Relaxed structures from a DFT study of Hf(NMe2)4 adsorbed on bare RuO2(110)

They can include metastable forms and reference structures, such as a clean host or a free molecule. Learned potentials proposed many of the starting structures, and made any amorphous part.

A slab (C8H24HfN4O72Ru36, net moment 4 μB), relaxed in rev-vdW-DF2 with the first 36 atoms held:
145
Lattice="11.316 0 0 -4.1882 10.5124 0 0 0 33.1848" pbc="T T F"
O 0 0 5.028
O 8.732 1.752 5.028
O 6.148 3.503 5.028
O 3.564 5.256 5.028
O 0.981 7.008 5.028
O -1.603 8.76 5.028
O 2.38 0.729 6.264
Ru 4.365 0.876 6.264
Ru 10.023 0.876 6.264
O 6.351 1.023 6.264
O -0.203 2.481 6.264
Ru 1.782 2.628 6.264
Ru 7.439 2.628 6.264
O 3.768 2.775 6.264
O 8.528 4.234 6.264
Ru -0.802 4.38 6.264
Ru 4.856 4.38 6.264
O 1.184 4.526 6.264
O 5.944 5.985 6.264
Ru 2.273 6.132 6.264
Ru 7.93 6.132 6.264
O -1.4 6.279 6.264
O 3.361 7.737 6.264
Ru -0.312 7.884 6.264
Ru 5.346 7.884 6.264
O 7.331 8.031 6.264
O 0.777 9.489 6.264
Ru -2.895 9.636 6.264
Ru 2.762 9.636 6.264
O 4.747 9.783 6.264
O 0 0 7.499
O 8.732 1.752 7.499
O 6.148 3.503 7.499
O 3.564 5.256 7.499
O 0.981 7.008 7.499
O -1.603 8.76 7.499
O 4.363 0.901 8.167
O 1.785 2.647 8.182
O -0.782 4.388 8.18
O 7.953 6.14 8.165
O 5.359 7.898 8.155
O 2.769 9.654 8.155
Ru 0.008 0.012 9.449
Ru 5.658 0.014 9.37
O 1.987 0.153 9.418
O 6.759 1.624 9.446
Ru 3.061 1.776 9.41
Ru 8.742 1.763 9.449
O -0.593 1.904 9.417
Ru 0.497 3.512 9.426
Ru 6.159 3.515 9.446
O 8.141 3.654 9.413
Ru -2.066 5.253 9.404
Ru 3.574 5.269 9.432
O 5.557 5.406 9.395
Ru 0.986 7.023 9.434
Ru 6.651 7.013 9.368
O 2.968 7.162 9.401
O 7.741 8.631 9.448
Ru 4.061 8.771 9.369
O 0.382 8.916 9.397
O 5.156 10.384 9.444
O 4.173 3.379 9.451
O 1.59 5.127 9.452
O -0.99 6.879 9.45
Ru -1.595 8.774 9.452
O 4.362 0.875 10.604
O 7.931 6.129 10.6
O 5.346 7.883 10.59
O 2.762 9.637 10.593
O 1.777 2.628 10.686
O -0.8 4.374 10.672
O 0.05 0.069 11.378
O 8.781 1.82 11.377
O 6.208 3.562 11.386
O 3.642 5.324 11.354
O 1.009 7.106 11.36
O -1.564 8.838 11.399
Ru 4.405 0.926 12.484
Ru 7.964 6.188 12.481
O -1.386 6.337 12.547
Ru 2.367 6.274 12.529
Ru 5.407 7.957 12.469
Ru 2.808 9.72 12.473
O 6.367 1.062 12.576
O 3.816 2.806 12.553
Ru 4.914 4.413 12.626
Ru -0.803 4.454 12.65
O 1.22 4.596 12.645
Ru -0.297 7.95 12.646
O 3.439 7.851 12.648
O 7.362 8.063 12.577
O 4.778 9.823 12.552
O 2.443 0.792 12.718
Ru 10.073 0.942 12.666
Ru 1.851 2.665 12.673
Ru 7.482 2.68 12.675
O 8.559 4.311 12.697
O 5.974 6.068 12.683
O 0.844 9.546 12.694
Ru -2.864 9.701 12.684
O -0.145 2.567 12.78
O 8.679 1.671 13.772
O 6.165 3.512 13.792
O -1.607 8.775 13.791
O 7.08 10.446 13.793
O 3.492 5.206 13.852
O 0.98 6.933 13.935
Hf 1.56 5.095 14.684
N -0.731 4.699 14.843
N 2.072 2.852 14.912
H 8.803 5.881 14.904
H 3.863 1.678 14.964
H 4.144 3.437 15.038
H -1.003 6.83 15.006
H 10.191 2.615 15.083
H 0.316 1.66 15.17
C -1.467 5.888 15.3
H 2.687 7.711 15.268
C 3.463 2.644 15.354
H 8.816 3.661 15.397
H 1.827 0.811 15.453
C -1.406 3.572 15.513
H 4.295 7 15.474
C 1.314 1.78 15.582
C 3.367 7.259 16
H -1.581 5.861 16.402
H 3.493 2.549 16.458
N 2.813 5.98 16.501
H -1.184 3.562 16.599
H 1.054 8.153 16.589
H 1.238 1.973 16.674
H 3.579 7.959 16.826
N 1.377 6.08 16.878
H 4.698 5.305 17.007
H 1.288 4.026 17.395
C 0.933 7.394 17.368
C 3.729 5.425 17.509
H -0.139 7.311 17.585
H 3.406 4.437 17.848
C 0.986 5.005 17.796
H -0.107 5.019 17.861
H 1.465 7.691 18.289
H 3.852 6.104 18.372
H 1.41 5.135 18.808

A slab (C8H24HfN4O72Ru36, net moment 6.9 μB), relaxed in vdW-DF2 with the first 36 atoms held:
145
Lattice="11.6063 0 0 -4.2956 10.7821 0 0 0 34.0362" pbc="T T F"
O 0 0 5.157
O 8.956 1.797 5.157
O 6.306 3.593 5.157
O 3.655 5.391 5.157
O 1.006 7.188 5.157
O -1.644 8.985 5.157
O 2.441 0.748 6.425
Ru 4.477 0.898 6.425
Ru 10.28 0.898 6.425
O 6.514 1.049 6.425
O -0.208 2.545 6.425
Ru 1.828 2.695 6.425
Ru 7.63 2.695 6.425
O 3.865 2.846 6.425
O 8.747 4.342 6.425
Ru -0.822 4.493 6.425
Ru 4.981 4.493 6.425
O 1.214 4.642 6.425
O 6.097 6.139 6.425
Ru 2.331 6.29 6.425
Ru 8.134 6.29 6.425
O -1.436 6.44 6.425
O 3.447 7.936 6.425
Ru -0.32 8.086 6.425
Ru 5.483 8.086 6.425
O 7.519 8.237 6.425
O 0.797 9.732 6.425
Ru -2.969 9.883 6.425
Ru 2.833 9.883 6.425
O 4.869 10.034 6.425
O 0 0 7.691
O 8.956 1.797 7.691
O 6.306 3.593 7.691
O 3.655 5.391 7.691
O 1.006 7.188 7.691
O -1.644 8.985 7.691
O 4.473 0.916 8.375
O 1.827 2.709 8.394
O -0.808 4.496 8.391
O 8.15 6.293 8.373
O 5.491 8.095 8.363
O 2.836 9.895 8.364
Ru 5.8 0.009 9.613
Ru -2.122 5.383 9.648
O 5.698 5.542 9.644
Ru 6.817 7.189 9.61
Ru 4.161 8.991 9.615
O 0.389 9.143 9.648
Ru 0.005 0.008 9.696
O 2.034 0.156 9.669
O 6.926 1.657 9.681
Ru 3.136 1.818 9.654
Ru 8.963 1.804 9.694
O -0.611 1.951 9.669
O 4.273 3.457 9.686
Ru 0.505 3.598 9.676
Ru 6.313 3.6 9.691
O 8.349 3.744 9.664
O 1.623 5.249 9.689
Ru 3.662 5.398 9.673
O -1.021 7.046 9.687
Ru 1.006 7.198 9.678
O 3.042 7.343 9.65
O 7.933 8.844 9.683
Ru -1.641 8.994 9.696
O 5.282 10.643 9.68
O 4.47 0.894 10.883
O 8.131 6.283 10.878
O 5.479 8.083 10.873
O 2.831 9.88 10.876
O 1.816 2.691 10.97
O -0.824 4.48 10.957
O 3.707 5.432 11.64
O 0.029 0.043 11.675
O 8.985 1.837 11.671
O 6.342 3.626 11.681
O 1.021 7.254 11.652
O -1.625 9.032 11.692
Ru 4.497 0.91 12.802
Ru 8.137 6.315 12.796
Ru 2.413 6.408 12.843
Ru 5.52 8.124 12.796
Ru 2.853 9.932 12.8
O 6.507 1.05 12.942
O 3.892 2.842 12.908
O -1.449 6.469 12.9
O 7.523 8.235 12.944
O 4.875 10.04 12.922
O 2.488 0.777 13.045
Ru 10.301 0.928 13.007
Ru 1.874 2.692 12.997
Ru 7.643 2.713 13.023
O 8.752 4.393 13.025
Ru -0.855 4.532 12.981
Ru 5.008 4.492 12.966
O 6.098 6.185 13.006
O 3.501 8.015 12.961
Ru -0.331 8.117 12.982
O 0.838 9.751 13.016
Ru -2.958 9.907 13.034
O -0.175 2.598 13.102
O 1.229 4.681 13.053
O 8.91 1.734 14.143
O 6.314 3.589 14.149
O 3.544 5.337 14.242
O -1.657 8.993 14.161
O 7.275 10.733 14.156
O 1.018 7.071 14.333
Hf 1.586 5.219 15.099
N -0.746 4.794 15.262
H 3.911 1.768 15.438
N 2.105 2.936 15.361
H 9.065 5.97 15.376
H -1.051 6.927 15.43
H 10.483 2.703 15.52
H 4.183 3.516 15.491
H 0.352 1.727 15.621
C -1.5 5.993 15.74
C 3.515 2.727 15.812
H 2.76 7.912 15.788
H 1.852 0.893 15.934
H 9.116 3.726 15.877
C 1.335 1.852 16.042
C -1.402 3.646 15.957
H 4.355 7.199 16.001
C 3.423 7.442 16.509
H -1.568 5.973 16.837
H 3.541 2.656 16.911
H -1.142 3.64 17.027
N 2.856 6.129 16.968
H 1.027 8.287 17.017
H 1.244 2.063 17.121
N 1.378 6.218 17.369
H 3.619 8.112 17.352
H 4.747 5.442 17.48
C 0.921 7.565 17.82
H 1.308 4.188 18.016
C 3.782 5.539 17.977
H -0.139 7.477 18.052
H 3.46 4.548 18.279
H -0.078 5.188 18.443
C 1.007 5.176 18.365
H 1.459 7.898 18.715
H 3.892 6.184 18.856
H 1.44 5.366 19.353
